Relaxed crystal structures

RbBrF6 (R-3m), relaxed in r2SCAN:
{"group": "R-3m", "cell": {"a": 7.775, "c": 7.6}, "sites": [["Rb", "3a", 0, 0, 0], ["Br", "3b", 0, 0, 0.5], ["F", "18h", 0.1129, 0.8871, 0.6468]]}

RbAsF6 (R-3), relaxed in r2SCAN:
{"group": "R-3", "cell": {"a": 7.466, "c": 7.508}, "sites": [["Rb", "3a", 0, 0, 0], ["As", "3b", 0, 0, 0.5], ["F", "18f", 0.1527, 0.9398, 0.6357]]}

RbLiBeF4 (F-43m), relaxed in r2SCAN:
{"group": "F-43m", "cell": {"a": 7.683}, "sites": [["Rb", "4b", 0.5, 0.5, 0.5], ["Be", "4a", 0, 0, 0], ["Li", "4c", 0.25, 0.25, 0.25], ["F", "16e", 0.1161, 0.1161, 0.1161]]}

RbBF4 (Imm2), relaxed in r2SCAN:
{"group": "Imm2", "cell": {"a": 5.797, "b": 7.302, "c": 4.648}, "sites": [["Rb", "2b", 0, 0.5, 0.12], ["B", "2a", 0, 0, -0.0268], ["F", "4c", 0.1987, 0, 0.1445], ["F", "4d", 0, 0.1566, 0.7974]]}

RbSiF5 (R32), relaxed in r2SCAN:
{"group": "R32", "cell": {"a": 5.033, "c": 15.039}, "sites": [["Rb", "3b", 0, 0, 0.5], ["Si", "3a", 0, 0, 0], ["F", "6c", 0, 0, 0.1112], ["F", "9d", 0.32, 0, 0]]}

RbBe2F5 (R32), relaxed in r2SCAN:
{"group": "R32", "cell": {"a": 4.687, "c": 18.86}, "sites": [["Rb", "3b", 0, 0, 0.5], ["Be", "6c", 0, 0, 0.3015], ["F", "6c", 0, 0, 0.2223], ["F", "9d", 0.3894, 0, 0]]}

RbBe2F5 (C2), relaxed in r2SCAN:
{"group": "C2", "cell": {"a": 8.211, "b": 4.615, "c": 6.735, "beta": 111.08}, "sites": [["Rb", "2b", 0, 0.425, 0.5], ["Be", "4c", 0.1996, 0.4891, 0.0932], ["F", "4c", 0.2818, 0.4195, 0.3244], ["F", "2a", 0, 0.417, 0], ["F", "4c", 0.2192, 0.8205, 0.0516]]}

RbBe2F5 (C2), relaxed in r2SCAN:
{"group": "C2", "cell": {"a": 8.161, "b": 4.573, "c": 7.02, "beta": 113.83}, "sites": [["Rb", "2a", 0, 0, 0], ["Be", "4c", 0.1929, 0.9286, 0.5902], ["F", "2b", 0, 0.7926, 0.5], ["F", "4c", 0.1814, 0.1885, 0.4393], ["F", "4c", 0.2396, 0.5143, 0.1856]]}
